Relaxed point defects in KTeSbO6 (Imma)

Each is one defect in a periodic cell, named by the atoms that it adds and removes. Nearby atoms may have rearranged, and its site needn't be the most stable one. Unless it was free, the lattice is the bulk crystal's, which may come from another functional.

One O vacancy (K8O47Sb8Te8), relaxed in HSE06:
71
Lattice="-7.1347 7.1876 0 -14.2694 0 0 -7.1347 7.1876 10.1479" pbc="T T T"
Te -14.304 0.064 0.032
Te -7.167 3.608 0.019
Te -14.188 7.196 0.036
O -14.163 5.388 0.733
O -7.403 5.352 0.706
K -17.769 5.03 1.018
O -8.881 7.664 1.028
O -8.685 3.091 1.08
O -12.873 3.089 1.174
K -10.578 5.435 1.178
O -15.631 7.488 1.238
O -15.593 3.31 1.327
O -5.931 3.352 1.432
O -12.896 7.566 1.37
O -10.829 1.572 1.719
O -3.693 2.065 1.817
Sb -8.986 1.752 2.471
Sb -1.888 1.78 2.452
Sb -5.435 1.871 2.631
Sb -19.63 9.05 2.634
O -21.436 8.625 3.055
O -14.381 9.057 3.338
O -9.578 3.26 3.617
O -9.448 7.488 3.701
O -19.234 7.483 3.758
O -16.48 7.521 3.779
O -16.396 3.157 3.868
O -12.268 3.257 3.919
K -14.343 5.538 3.902
O -12.159 7.631 3.943
O -4.982 3.235 3.996
K -7.143 5.406 3.964
O -17.783 5.355 4.375
O -10.854 5.398 4.371
Te -17.834 7.161 5.041
Te -10.744 3.61 5.066
Te -10.703 7.194 5.08
Te -24.902 10.763 5.133
O -17.874 8.982 5.689
O -10.562 8.966 5.829
O -9.239 6.75 6.203
O -16.4 11.135 6.183
O -19.213 6.807 6.26
O -16.418 6.883 6.278
O -23.483 11.184 6.32
O -11.996 6.882 6.422
K -14.174 9.085 6.393
O -19.172 11.116 6.394
K -21.428 8.943 6.513
O -11.931 11.103 6.475
O -7.056 5.296 6.816
O -14.199 5.45 6.874
Sb -15.996 5.473 7.6
Sb -15.976 12.541 7.561
Sb -26.703 12.611 7.661
Sb -19.559 12.593 7.657
O -17.746 12.536 8.352
O -24.9 12.735 8.363
O -8.412 6.837 8.789
O -15.505 6.935 8.848
O -15.558 11.02 8.751
O -19.985 6.884 8.866
K -17.78 8.962 8.917
O -20.006 11.153 8.912
O -12.748 6.816 9.007
K -10.592 8.79 8.989
O -22.83 11.304 8.984
O -12.812 11.251 9.065
O -21.57 9.099 9.325
O -14.076 8.999 9.505
Te -21.418 10.798 10.128
